Relaxed structures from a DFT study of the C vacancy at the C core of the basal 90° Shockley partial in SiC (P63mc)

They can include metastable forms and reference structures, such as a clean host or a free molecule. Learned potentials proposed many of the starting structures, and made any amorphous part.

The defect in the dipole's cell (C447Si448, charge -2), relaxed in r2SCAN:
895
Lattice="19.5527 -20.1928 -1.5565 17.7566 20.1928 1.5522 0 0 12.3107" pbc="T T T"
Si 8.928 -2.334 -0.083
C 17.572 -17.965 -0.019
Si 19.367 -17.345 -0.016
C 19.451 -15.449 -0.016
Si 15.938 -14.794 -0.015
Si 21.243 -14.827 -0.018
C 15.969 -12.903 -0.013
C 21.282 -12.922 -0.017
Si 14.205 -12.27 -0.011
Si 19.513 -12.289 -0.015
Si 24.854 -12.321 -0.022
C 14.205 -10.399 -0.01
C 19.522 -10.396 -0.013
C 24.867 -10.404 -0.017
Si 12.429 -9.78 -0.008
Si 17.744 -9.764 -0.011
Si 23.086 -9.761 -0.015
Si 28.433 -9.773 -0.018
C 12.414 -7.91 -0.009
C 17.724 -7.873 -0.009
C 23.079 -7.848 -0.011
C 28.443 -7.839 -0.011
Si 8.883 -7.31 -0.012
Si 14.172 -7.273 -0.006
Si 19.492 -7.24 -0.01
Si 24.86 -7.204 -0.011
Si 30.235 -7.213 -0.019
C 8.884 -5.454 -0.02
C 14.133 -5.402 -0.003
C 19.442 -5.351 -0.008
C 24.833 -5.289 -0.005
C 30.26 -5.294 -0.023
Si 5.417 -4.781 -0.008
Si 10.644 -4.831 -0.014
Si 15.873 -4.741 -0.006
Si 21.205 -4.707 -0.01
Si 32.081 -4.694 -0.014
Si 26.621 -4.622 0.029
C 10.641 -2.997 -0.015
C 5.492 -2.91 -0.005
C 15.774 -2.854 -0.002
C 21.094 -2.811 -0.013
C 32.16 -2.787 -0.02
Si 3.784 -2.225 0.001
Si 13.974 -2.241 -0.005
Si 19.271 -2.197 -0.008
Si 24.646 -2.117 0.01
Si 30.374 -2.11 -0.032
C 13.754 -0.364 0.027
C 3.945 -0.336 0.007
C 19.067 -0.312 -0.005
C 35.997 -0.305 -0.013
C 26.567 -2.686 0.089
Si 5.8 0.243 0.065
Si 27.171 0.539 0.368
Si 9.192 0.153 1.308
Si 25.082 0.537 1.401
C 20.222 -17.98 1.527
C 22.115 -15.466 1.523
C 16.803 -15.432 1.523
Si 23.919 -14.858 1.518
Si 18.583 -14.808 1.521
C 13.325 -12.879 1.528
C 18.622 -12.912 1.523
C 23.952 -12.942 1.519
Si 16.856 -12.279 1.525
Si 22.179 -12.299 1.522
C 11.549 -10.404 1.531
C 16.86 -10.397 1.527
C 22.192 -10.396 1.524
C 27.54 -10.418 1.521
Si 9.773 -9.792 1.53
Si 15.085 -9.771 1.529
Si 20.41 -9.763 1.526
Si 25.762 -9.763 1.522
C 9.766 -7.929 1.524
C 15.066 -7.891 1.53
C 20.394 -7.863 1.528
C 25.764 -7.837 1.527
Si 11.529 -7.304 1.532
Si 16.825 -7.252 1.53
Si 22.17 -7.228 1.528
Si 27.55 -7.195 1.532
C 6.268 -5.428 1.53
C 11.507 -5.446 1.536
C 16.777 -5.37 1.532
C 22.124 -5.333 1.529
C 27.558 -5.273 1.544
Si 8.037 -4.803 1.525
Si 13.239 -4.773 1.533
Si 18.528 -4.724 1.53
Si 23.895 -4.678 1.531
Si 29.385 -4.661 1.53
C 2.885 -2.863 1.541
C 8.087 -2.932 1.503
C 13.162 -2.889 1.542
C 18.418 -2.832 1.531
C 23.781 -2.783 1.533
C 29.454 -2.762 1.53
Si 11.375 -2.298 1.534
Si 6.374 -2.237 1.535
Si 16.608 -2.213 1.536
Si 21.944 -2.175 1.53
Si 33.115 -2.176 1.523
C 1.321 -0.316 1.545
C 21.702 -0.292 1.527
C 33.352 -0.282 1.496
Si 19.9 0.329 1.535
Si 35.155 0.335 1.518
Si 29.923 0.394 1.521
C 8.917 2.06 1.488
C 3.339 2.193 1.541
C 14.382 2.172 1.542
C 19.731 2.222 1.537
C 24.913 2.389 1.549
Si 10.726 2.709 1.522
Si 5.174 2.788 1.534
Si 16.149 2.814 1.538
Si 21.471 2.867 1.537
Si 31.855 2.895 1.54
C 10.676 4.631 1.53
C 5.241 4.696 1.531
C 16.068 4.708 1.538
C 21.4 4.752 1.544
C 31.919 4.781 1.541
Si 7.056 5.285 1.515
Si 12.459 5.291 1.533
Si 17.836 5.353 1.539
Si 28.426 5.463 1.548
C 7.077 7.217 1.528
C 12.44 7.212 1.537
C 17.799 7.25 1.542
C 23.121 7.288 1.549
C 28.426 7.327 1.545
Si 10.652 7.836 1.535
Si 16.011 7.864 1.54
Si 21.344 7.894 1.545
C 10.657 9.762 1.539
C 16.008 9.761 1.542
C 21.332 9.772 1.545
C 26.645 9.785 1.546
Si 14.229 10.395 1.541
Si 19.561 10.402 1.544
Si 24.871 10.401 1.546
C 14.252 12.304 1.544
C 19.575 12.291 1.545
C 24.87 12.268 1.545
Si 16.041 12.928 1.545
Si 21.353 12.913 1.545
C 16.094 14.822 1.547
C 21.393 14.79 1.547
Si 17.893 15.452 1.548
Si 16.253 17.993 1.547
Si 27.662 -2.095 1.605
C 6.513 -0.428 1.581
C 11.055 -0.437 1.6
C 16.394 -0.33 1.551
Si 3.136 0.296 1.553
Si 14.548 0.275 1.564
C 30.08 2.289 1.556
Si 26.663 2.995 1.6
C 26.666 4.85 1.573
Si 23.149 5.409 1.551
Si 26.652 7.926 1.552
C 17.999 17.347 1.55
C 28.153 -0.24 1.735
Si 24.688 -2.121 3.041
C 30.814 -0.25 3.012
C 24.418 -0.237 2.997
Si 22.562 0.361 3.044
Si 32.558 0.36 3.048
Si 7.919 2.688 3.002
C 7.95 4.624 3.041
C 17.566 -17.964 3.06
Si 19.361 -17.341 3.062
C 19.447 -15.447 3.061
Si 15.948 -14.78 3.063
Si 21.239 -14.824 3.059
C 15.976 -12.896 3.065
C 21.28 -12.92 3.06
Si 14.208 -12.273 3.068
Si 19.511 -12.288 3.062
Si 24.856 -12.32 3.056
C 14.207 -10.401 3.069
C 19.521 -10.396 3.065
C 24.868 -10.404 3.061
Si 12.432 -9.786 3.068
Si 17.742 -9.765 3.066
Si 23.087 -9.761 3.063
Si 28.433 -9.771 3.062
C 12.419 -7.92 3.065
C 17.723 -7.874 3.068
C 23.079 -7.848 3.066
C 28.442 -7.837 3.072
Si 8.887 -7.324 3.061
Si 14.174 -7.276 3.067
Si 19.491 -7.241 3.067
Si 24.861 -7.205 3.066
Si 30.235 -7.213 3.073
C 8.888 -5.471 3.055
C 14.136 -5.403 3.068
C 19.44 -5.353 3.069
C 24.835 -5.293 3.067
C 30.262 -5.294 3.081
Si 5.418 -4.784 3.07
Si 10.627 -4.824 3.072
Si 15.875 -4.742 3.07
Si 21.203 -4.709 3.067
Si 32.087 -4.701 3.071
Si 26.624 -4.625 3.073
C 5.499 -2.914 3.078
C 10.609 -2.948 3.096
C 15.774 -2.852 3.075
C 21.087 -2.816 3.067
C 32.179 -2.805 3.075
C 26.575 -2.691 3.076
Si 8.885 -2.255 3.057
Si 3.789 -2.226 3.081
Si 13.974 -2.247 3.082
Si 19.267 -2.198 3.069
Si 30.411 -2.114 3.067
C 13.69 -0.369 3.128
C 3.951 -0.336 3.11
C 19.056 -0.314 3.066
C 35.987 -0.302 3.07
Si 5.786 0.244 3.062
Si 0.494 0.32 3.087
Si 17.25 0.31 3.073
C 6.051 2.146 3.067
C 11.665 2.101 3.085
C 17.077 2.204 3.073
C 22.36 2.249 3.077
C 32.705 2.255 3.073
C 27.526 2.379 3.146
Si 2.484 2.826 3.084
Si 13.45 2.765 3.08
Si 18.827 2.843 3.073
Si 24.073 2.933 3.099
Si 34.481 2.871 3.071
Si 29.275 3.001 3.091
C 13.375 4.67 3.075
C 18.745 4.732 3.077
C 24.033 4.805 3.1
C 29.299 4.853 3.082
Si 9.753 5.255 3.064
Si 15.153 5.326 3.077
Si 20.502 5.377 3.08
Si 31.069 5.44 3.08
Si 25.784 5.451 3.107
C 9.757 7.194 3.073
C 15.122 7.233 3.079
C 20.466 7.266 3.083
C 25.771 7.317 3.094
Si 7.978 7.847 3.069
Si 13.33 7.848 3.077
Si 18.684 7.88 3.08
Si 23.996 7.914 3.088
Si 29.31 7.927 3.084
C 13.332 9.759 3.08
C 18.675 9.767 3.082
C 23.987 9.779 3.084
Si 11.553 10.408 3.079
Si 16.9 10.398 3.081
Si 22.216 10.404 3.083
C 11.568 12.336 3.083
C 16.92 12.297 3.083
C 22.224 12.284 3.084
Si 13.367 12.946 3.082
Si 18.703 12.923 3.084
Si 24 12.898 3.082
C 13.41 14.847 3.083
C 18.754 14.811 3.086
Si 20.544 15.441 3.087
Si 15.222 15.465 3.085
C 15.323 17.364 3.085
Si 18.909 17.983 3.091
Si 11.788 0.196 3.175
Si 27.874 0.566 3.44
Si 8.436 0.052 4.345
Si 29.966 0.541 4.469
C 8.816 2.005 4.497
C 20.218 -17.976 4.599
Si 22.03 -17.359 4.599
C 22.112 -15.461 4.597
C 16.8 -15.433 4.602
Si 23.917 -14.854 4.591
Si 18.581 -14.809 4.601
C 13.323 -12.887 4.607
C 18.621 -12.912 4.602
C 23.951 -12.94 4.594
Si 16.856 -12.279 4.605
Si 22.178 -12.298 4.598
C 11.552 -10.407 4.608
C 16.86 -10.396 4.606
C 22.192 -10.395 4.602
C 27.54 -10.418 4.598
Si 9.775 -9.8 4.606
Si 15.085 -9.77 4.607
Si 20.41 -9.762 4.603
Si 25.762 -9.761 4.6
C 9.769 -7.941 4.598
C 15.065 -7.889 4.608
C 20.396 -7.861 4.605
C 25.763 -7.835 4.605
Si 11.533 -7.318 4.601
Si 16.825 -7.253 4.607
Si 22.173 -7.225 4.605
Si 27.546 -7.186 4.611
C 11.518 -5.463 4.6
C 6.263 -5.448 4.606
C 16.777 -5.371 4.609
C 22.131 -5.327 4.605
C 27.536 -5.249 4.623
Si 8.034 -4.855 4.588
Si 13.255 -4.795 4.613
Si 18.53 -4.725 4.608
Si 23.907 -4.671 4.604
Si 29.339 -4.61 4.606
C 8.072 -2.999 4.572
C 2.886 -2.861 4.62
C 13.201 -2.919 4.625
C 18.421 -2.834 4.608
C 23.816 -2.768 4.595
C 29.336 -2.634 4.602
Si 6.382 -2.296 4.61
Si 16.617 -2.216 4.611
Si 21.957 -2.173 4.598
Si 33.124 -2.176 4.605
C 6.621 -0.412 4.624
C 1.342 -0.315 4.636
C 16.419 -0.331 4.611
C 21.706 -0.292 4.573
C 33.351 -0.283 4.602
Si 14.599 0.283 4.622
Si 19.905 0.329 4.591
Si 35.15 0.337 4.611
Si 25.122 0.388 4.597
C 3.355 2.193 4.63
C 14.407 2.178 4.612
C 19.729 2.222 4.609
C 24.96 2.287 4.63
C 30.138 2.392 4.619
Si 10.691 2.655 4.596
Si 5.197 2.774 4.618
Si 16.165 2.821 4.612
Si 21.466 2.868 4.613
Si 31.889 2.938 4.614
C 10.655 4.602 4.608
C 5.25 4.685 4.615
C 16.076 4.713 4.615
C 21.398 4.754 4.619
C 26.663 4.837 4.649
C 31.938 4.81 4.616
Si 7.063 5.276 4.593
Si 12.45 5.28 4.612
Si 17.842 5.356 4.616
Si 23.143 5.422 4.626
Si 28.426 5.452 4.631
C 7.079 7.212 4.606
C 12.435 7.206 4.615
C 17.802 7.252 4.619
C 23.118 7.296 4.625
C 28.426 7.32 4.625
Si 10.651 7.84 4.612
Si 16.014 7.867 4.617
Si 21.342 7.898 4.622
Si 26.653 7.923 4.629
C 10.658 9.764 4.616
C 16.008 9.763 4.619
C 21.331 9.774 4.621
C 26.645 9.782 4.622
Si 14.23 10.399 4.618
Si 19.56 10.403 4.621
Si 24.871 10.398 4.622
C 14.251 12.307 4.62
C 19.575 12.292 4.622
C 24.871 12.266 4.62
Si 16.042 12.929 4.621
Si 21.353 12.913 4.622
C 16.094 14.823 4.623
C 21.394 14.791 4.625
Si 17.893 15.453 4.625
C 17.997 17.35 4.629
Si 16.25 17.994 4.626
Si 11.432 -2.371 4.658
Si 27.382 -2.066 4.671
Si 3.172 0.3 4.652
Si 26.669 2.976 4.674
C 26.897 -0.233 4.797
C 11.032 -0.548 4.871
C 9.505 -0.574 5.666
C 17.569 -17.964 6.135
Si 19.362 -17.341 6.136
C 19.449 -15.447 6.138
Si 15.938 -14.794 6.141
Si 21.24 -14.823 6.136
C 15.97 -12.904 6.142
C 21.281 -12.92 6.137
Si 14.206 -12.272 6.144
Si 19.512 -12.288 6.14
Si 24.855 -12.32 6.132
C 14.206 -10.401 6.145
C 19.521 -10.395 6.142
C 24.867 -10.404 6.138
Si 12.431 -9.786 6.148
Si 17.743 -9.764 6.144
Si 23.086 -9.76 6.141
Si 28.434 -9.771 6.138
C 12.417 -7.917 6.147
C 17.724 -7.873 6.146
C 23.079 -7.848 6.144
C 28.443 -7.838 6.145
Si 8.888 -7.347 6.137
Si 14.174 -7.279 6.15
Si 19.492 -7.241 6.145
Si 24.86 -7.203 6.145
Si 30.235 -7.213 6.136
C 8.897 -5.504 6.121
C 19.443 -5.352 6.145
C 24.832 -5.289 6.15
C 30.26 -5.294 6.132
Si 5.416 -4.801 6.144
Si 21.206 -4.707 6.144
Si 32.08 -4.694 6.141
C 5.495 -2.918 6.146
C 21.097 -2.812 6.139
C 32.158 -2.787 6.135
Si 8.99 -2.4 6.057
Si 19.277 -2.197 6.143
Si 30.373 -2.11 6.123
C 19.081 -0.312 6.139
C 24.239 -0.262 6.101
C 35.995 -0.304 6.142
C 30.634 -0.217 6.076
Si 17.269 0.311 6.146
Si 22.495 0.351 6.125
Si 32.489 0.371 6.119
C 11.705 2.116 6.137
C 22.35 2.247 6.148
Si 7.969 2.668 6.097
Si 13.476 2.788 6.146
C 7.964 4.614 6.122
Si 9.761 5.262 6.142
C 9.758 7.199 6.149
Si 7.979 7.849 6.146
C 14.14 -5.407 6.154
Si 10.656 -4.891 6.158
Si 15.881 -4.746 6.151
Si 26.621 -4.622 6.184
C 10.673 -3.07 6.175
C 15.793 -2.858 6.155
C 26.567 -2.686 6.244
Si 14.006 -2.251 6.164
Si 3.793 -2.234 6.161
Si 24.646 -2.117 6.164
C 13.819 -0.365 6.169
C 4.059 -0.345 6.202
Si 5.959 0.231 6.24
Si 12.017 0.221 6.227
Si 0.485 0.323 6.155
C 6.101 2.128 6.17
C 17.082 2.205 6.151
C 32.692 2.257 6.151
C 27.514 2.356 6.225
Si 18.832 2.842 6.152
Si 24.067 2.937 6.153
Si 29.267 2.949 6.174
Si 34.476 2.868 6.152
C 13.388 4.685 6.15
C 18.747 4.732 6.156
C 24.03 4.806 6.158
C 29.293 4.822 6.168
Si 15.163 5.335 6.152
Si 20.504 5.376 6.158
Si 25.783 5.448 6.181
Si 31.063 5.428 6.158
C 15.126 7.239 6.155
C 20.467 7.266 6.16
C 25.771 7.315 6.17
Si 13.334 7.851 6.152
Si 18.685 7.881 6.158
Si 23.996 7.911 6.165
Si 29.311 7.926 6.161
C 13.334 9.76 6.155
C 18.675 9.768 6.159
C 23.986 9.776 6.161
Si 11.555 10.405 6.156
Si 16.9 10.399 6.158
Si 22.214 10.4 6.161
C 11.574 12.326 6.161
C 16.92 12.297 6.16
C 22.221 12.278 6.161
Si 13.369 12.943 6.162
Si 18.703 12.923 6.161
Si 23.996 12.882 6.16
C 13.416 14.844 6.165
C 18.754 14.811 6.163
Si 20.543 15.44 6.164
Si 15.224 15.464 6.163
C 15.328 17.362 6.165
Si 18.911 17.983 6.171
Si 27.17 0.539 6.524
Si 9.455 0.188 7.453
Si 8.035 -4.875 7.645
C 8.076 -3.037 7.577
C 33.347 -0.282 7.65
Si 25.081 0.536 7.557
C 8.985 2.08 7.593
C 20.218 -17.979 7.674
Si 22.032 -17.362 7.674
C 22.113 -15.463 7.673
C 16.803 -15.432 7.679
Si 23.919 -14.856 7.668
Si 18.583 -14.808 7.677
C 13.326 -12.881 7.684
C 18.622 -12.912 7.679
C 23.952 -12.941 7.671
Si 16.857 -12.28 7.68
Si 22.179 -12.298 7.676
C 11.551 -10.407 7.688
C 16.861 -10.398 7.682
C 22.192 -10.396 7.679
C 27.54 -10.419 7.676
Si 9.774 -9.799 7.689
Si 15.085 -9.773 7.685
Si 20.41 -9.763 7.682
Si 25.762 -9.763 7.678
C 9.768 -7.939 7.684
C 15.067 -7.893 7.687
C 20.394 -7.863 7.684
C 25.764 -7.837 7.682
Si 11.534 -7.321 7.695
Si 16.827 -7.255 7.686
Si 22.17 -7.228 7.683
Si 27.55 -7.195 7.688
C 6.258 -5.454 7.682
C 11.52 -5.469 7.703
C 16.782 -5.373 7.688
C 22.124 -5.333 7.684
C 27.558 -5.273 7.7
Si 13.25 -4.783 7.695
Si 18.534 -4.726 7.686
Si 23.896 -4.678 7.687
Si 29.385 -4.661 7.685
C 2.881 -2.87 7.689
C 13.191 -2.899 7.702
C 18.431 -2.835 7.684
C 23.782 -2.783 7.688
C 29.453 -2.762 7.686
Si 6.383 -2.352 7.696
Si 11.418 -2.307 7.704
Si 16.631 -2.215 7.691
Si 21.944 -2.175 7.685
Si 33.113 -2.176 7.678
C 11.227 -0.423 7.748
C 1.327 -0.316 7.687
C 16.45 -0.33 7.686
C 21.702 -0.293 7.682
Si 3.143 0.302 7.693
Si 14.642 0.288 7.705
Si 19.901 0.328 7.69
Si 35.148 0.336 7.67
Si 29.922 0.394 7.677
C 3.344 2.196 7.689
C 14.408 2.183 7.689
C 19.731 2.221 7.692
C 30.08 2.289 7.711
C 24.912 2.388 7.705
Si 10.773 2.746 7.674
Si 5.182 2.788 7.684
Si 16.166 2.823 7.691
Si 21.471 2.867 7.692
Si 31.855 2.895 7.696
C 5.245 4.693 7.681
C 10.693 4.654 7.681
C 16.077 4.716 7.693
C 21.4 4.752 7.699
C 26.665 4.85 7.729
C 31.919 4.781 7.696
Si 7.061 5.281 7.663
Si 12.473 5.307 7.691
Si 17.842 5.357 7.695
Si 23.149 5.409 7.706
Si 28.426 5.462 7.703
C 7.079 7.215 7.679
C 12.446 7.222 7.692
C 17.803 7.253 7.697
C 23.122 7.287 7.704
C 28.427 7.326 7.7
Si 10.654 7.84 7.691
Si 16.015 7.868 7.696
Si 21.344 7.893 7.7
Si 26.652 7.923 7.707
C 10.658 9.764 7.695
C 16.009 9.764 7.697
C 21.332 9.769 7.699
C 26.646 9.781 7.701
Si 14.23 10.397 7.697
Si 19.56 10.4 7.699
Si 24.869 10.392 7.7
C 14.251 12.305 7.7
C 19.574 12.29 7.7
C 24.868 12.256 7.698
Si 16.041 12.928 7.7
Si 21.351 12.907 7.7
C 16.094 14.822 7.702
C 21.392 14.786 7.701
Si 17.892 15.451 7.702
C 17.996 17.345 7.705
Si 16.251 17.994 7.702
Si 27.662 -2.095 7.76
Si 26.662 2.995 7.756
C 6.76 -0.52 7.896
C 28.153 -0.24 7.891
C 8.303 -0.536 8.696
Si 8.823 -2.35 9.119
Si 7.946 2.687 9.145
C 17.567 -17.965 9.215
Si 19.362 -17.343 9.215
C 19.448 -15.448 9.216
Si 15.948 -14.781 9.219
Si 21.241 -14.825 9.214
C 15.976 -12.896 9.221
C 21.281 -12.921 9.215
Si 14.208 -12.273 9.224
Si 19.512 -12.289 9.218
Si 24.857 -12.323 9.21
C 14.207 -10.402 9.225
C 19.521 -10.396 9.221
C 24.868 -10.405 9.216
Si 12.433 -9.787 9.228
Si 17.743 -9.766 9.223
Si 23.087 -9.761 9.219
Si 28.433 -9.772 9.218
C 12.421 -7.923 9.229
C 17.723 -7.874 9.225
C 23.079 -7.848 9.221
C 28.442 -7.838 9.227
Si 8.885 -7.326 9.22
Si 14.176 -7.277 9.226
Si 19.491 -7.242 9.224
Si 24.861 -7.205 9.222
Si 30.235 -7.214 9.229
C 8.882 -5.474 9.206
C 14.143 -5.407 9.226
C 19.441 -5.353 9.226
C 24.835 -5.293 9.222
C 30.262 -5.294 9.237
Si 5.411 -4.806 9.23
Si 10.624 -4.819 9.221
Si 15.881 -4.743 9.227
Si 21.204 -4.709 9.224
Si 32.087 -4.701 9.227
Si 26.624 -4.625 9.229
C 5.488 -2.936 9.231
C 10.583 -2.946 9.215
C 15.796 -2.856 9.228
C 21.089 -2.817 9.224
C 32.179 -2.805 9.23
C 26.575 -2.691 9.232
Si 3.779 -2.242 9.227
Si 14.006 -2.237 9.239
Si 19.271 -2.199 9.228
Si 24.686 -2.121 9.197
Si 30.411 -2.114 9.222
C 13.833 -0.355 9.226
C 3.938 -0.347 9.227
C 19.061 -0.315 9.225
C 30.814 -0.25 9.167
C 35.981 -0.303 9.217
C 24.416 -0.237 9.154
Si 0.483 0.321 9.227
Si 17.257 0.309 9.236
Si 22.558 0.361 9.201
Si 32.557 0.36 9.203
C 6.057 2.135 9.204
C 11.7 2.125 9.221
C 17.077 2.204 9.232
C 22.358 2.248 9.234
C 32.705 2.255 9.228
Si 13.467 2.783 9.234
Si 18.827 2.843 9.231
Si 34.481 2.871 9.226
Si 29.275 3.001 9.247
C 7.955 4.623 9.185
C 13.389 4.685 9.229
C 18.746 4.732 9.234
C 29.299 4.853 9.238
Si 9.761 5.258 9.22
Si 15.161 5.334 9.234
Si 20.502 5.376 9.237
Si 31.069 5.439 9.236
C 9.758 7.196 9.227
C 15.127 7.239 9.234
C 20.467 7.265 9.238
Si 7.979 7.846 9.223
Si 13.333 7.851 9.235
Si 18.685 7.88 9.237
Si 23.996 7.911 9.244
Si 29.311 7.924 9.24
C 13.333 9.761 9.236
C 18.674 9.767 9.237
C 23.986 9.775 9.24
Si 11.553 10.409 9.235
Si 16.9 10.398 9.237
Si 22.213 10.397 9.239
C 11.568 12.337 9.238
C 16.919 12.296 9.238
C 22.219 12.274 9.239
Si 13.366 12.945 9.237
Si 18.702 12.92 9.239
Si 23.993 12.877 9.237
C 13.41 14.847 9.238
C 18.752 14.808 9.24
Si 20.541 15.433 9.24
Si 15.221 15.464 9.239
C 15.32 17.363 9.238
Si 18.907 17.981 9.241
Si 5.742 0.243 9.262
Si 11.979 0.22 9.287
C 27.525 2.379 9.302
Si 24.072 2.933 9.255
C 24.033 4.804 9.256
Si 25.784 5.45 9.263
C 25.772 7.316 9.25
Si 27.874 0.566 9.596
Si 8.306 0.176 10.564
Si 29.967 0.541 10.625
Si 23.919 -14.856 10.746
C 23.952 -12.941 10.749
Si 8.022 -4.834 10.741
C 8.052 -2.983 10.706
C 21.702 -0.293 10.732
C 8.788 2.055 10.685
Si 10.68 2.63 10.745
Si 7.064 5.271 10.746
C 20.221 -17.98 10.753
Si 22.033 -17.365 10.753
C 22.114 -15.465 10.751
C 16.801 -15.434 10.757
Si 18.583 -14.811 10.757
C 13.321 -12.886 10.763
C 18.622 -12.913 10.758
Si 16.857 -12.28 10.76
Si 22.179 -12.299 10.754
C 11.549 -10.404 10.765
C 16.861 -10.397 10.762
C 22.192 -10.396 10.757
C 27.539 -10.42 10.753
Si 9.773 -9.791 10.766
Si 15.085 -9.77 10.764
Si 20.411 -9.762 10.759
Si 25.762 -9.763 10.756
C 9.765 -7.927 10.762
C 15.066 -7.889 10.766
C 20.396 -7.861 10.762
C 25.762 -7.836 10.761
Si 11.529 -7.303 10.76
Si 16.826 -7.253 10.764
Si 22.173 -7.225 10.761
Si 27.546 -7.186 10.766
C 6.258 -5.449 10.764
C 11.511 -5.446 10.754
C 16.778 -5.371 10.767
C 22.13 -5.327 10.762
C 27.536 -5.249 10.778
Si 13.251 -4.779 10.763
Si 18.53 -4.725 10.765
Si 23.907 -4.671 10.76
Si 29.339 -4.61 10.762
C 2.881 -2.865 10.769
C 13.189 -2.917 10.76
C 18.422 -2.834 10.767
C 23.815 -2.768 10.752
C 29.336 -2.634 10.758
Si 6.362 -2.272 10.771
Si 11.414 -2.278 10.754
Si 16.617 -2.215 10.773
Si 21.955 -2.173 10.756
Si 33.125 -2.177 10.76
Si 27.382 -2.066 10.826
C 11.284 -0.486 10.751
C 6.491 -0.386 10.79
C 1.317 -0.316 10.767
C 16.422 -0.331 10.78
C 33.352 -0.284 10.757
Si 3.13 0.297 10.78
Si 14.594 0.277 10.789
Si 19.898 0.328 10.754
Si 35.152 0.336 10.765
Si 25.122 0.387 10.753
C 3.346 2.192 10.767
C 14.399 2.176 10.775
C 19.726 2.221 10.768
C 24.96 2.286 10.786
C 30.138 2.392 10.775
Si 5.188 2.781 10.764
Si 16.158 2.817 10.773
Si 21.464 2.867 10.77
Si 31.889 2.938 10.77
Si 26.669 2.976 10.829
C 10.654 4.596 10.758
C 5.247 4.689 10.759
C 16.075 4.711 10.772
C 21.397 4.754 10.775
C 26.663 4.837 10.805
C 31.938 4.81 10.773
Si 12.447 5.276 10.766
Si 17.84 5.354 10.773
Si 23.142 5.422 10.783
Si 28.426 5.452 10.787
C 7.08 7.209 10.76
C 12.435 7.205 10.77
C 17.802 7.251 10.775
C 23.117 7.296 10.782
C 28.427 7.32 10.781
Si 10.651 7.838 10.768
Si 16.014 7.866 10.774
Si 21.341 7.896 10.779
Si 26.653 7.923 10.787
C 10.658 9.763 10.772
C 16.008 9.763 10.776
C 21.33 9.771 10.778
C 26.646 9.782 10.781
Si 14.23 10.398 10.775
Si 19.559 10.4 10.777
Si 24.87 10.396 10.779
C 14.251 12.307 10.776
C 19.572 12.288 10.778
C 24.869 12.262 10.777
Si 16.041 12.928 10.777
Si 21.349 12.905 10.778
C 16.093 14.822 10.778
C 21.388 14.782 10.778
Si 17.892 15.452 10.779
C 17.995 17.348 10.779
Si 16.247 17.994 10.778
C 26.896 -0.233 10.952
C 9.004 -0.555 12.042
C 30.637 -0.217 12.231
C 24.239 -0.262 12.257
Si 11.866 0.199 12.306
Si 0.488 0.32 12.311
Si 17.245 0.308 12.318
Si 22.495 0.351 12.282
Si 32.492 0.37 12.276
C 6.054 2.146 12.313
C 11.663 2.108 12.3
C 17.074 2.203 12.313
C 22.35 2.248 12.304
C 32.694 2.256 12.307
Si 7.922 2.673 12.265
Si 13.443 2.766 12.303
Si 18.826 2.84 12.31
Si 24.067 2.937 12.308
Si 29.267 2.95 12.329
Si 34.478 2.867 12.308
C 7.953 4.617 12.291
C 13.377 4.672 12.306
C 18.744 4.729 12.312
C 24.03 4.806 12.314
C 29.293 4.822 12.324
Si 9.756 5.25 12.295
Si 15.153 5.326 12.308
Si 20.502 5.375 12.315
Si 25.783 5.449 12.337
Si 31.062 5.429 12.314
C 9.758 7.192 12.305
C 15.123 7.233 12.311
C 20.466 7.265 12.317
C 25.771 7.315 12.326
Si 7.979 7.845 12.302
Si 13.331 7.846 12.308
Si 18.684 7.879 12.315
Si 23.996 7.913 12.322
Si 29.31 7.928 12.318
C 13.333 9.757 12.312
C 18.674 9.766 12.316
C 23.986 9.778 12.319
Si 11.555 10.403 12.312
Si 16.899 10.398 12.315
Si 22.214 10.4 12.317
C 11.574 12.325 12.316
C 16.919 12.297 12.316
C 22.22 12.277 12.317
Si 13.369 12.943 12.317
Si 18.702 12.922 12.317
Si 23.995 12.885 12.317
C 13.416 14.844 12.32
C 18.752 14.81 12.318
Si 20.542 15.437 12.319
Si 15.225 15.464 12.319
C 15.329 17.362 12.32
Si 18.906 17.981 12.32
C 27.515 2.356 12.38
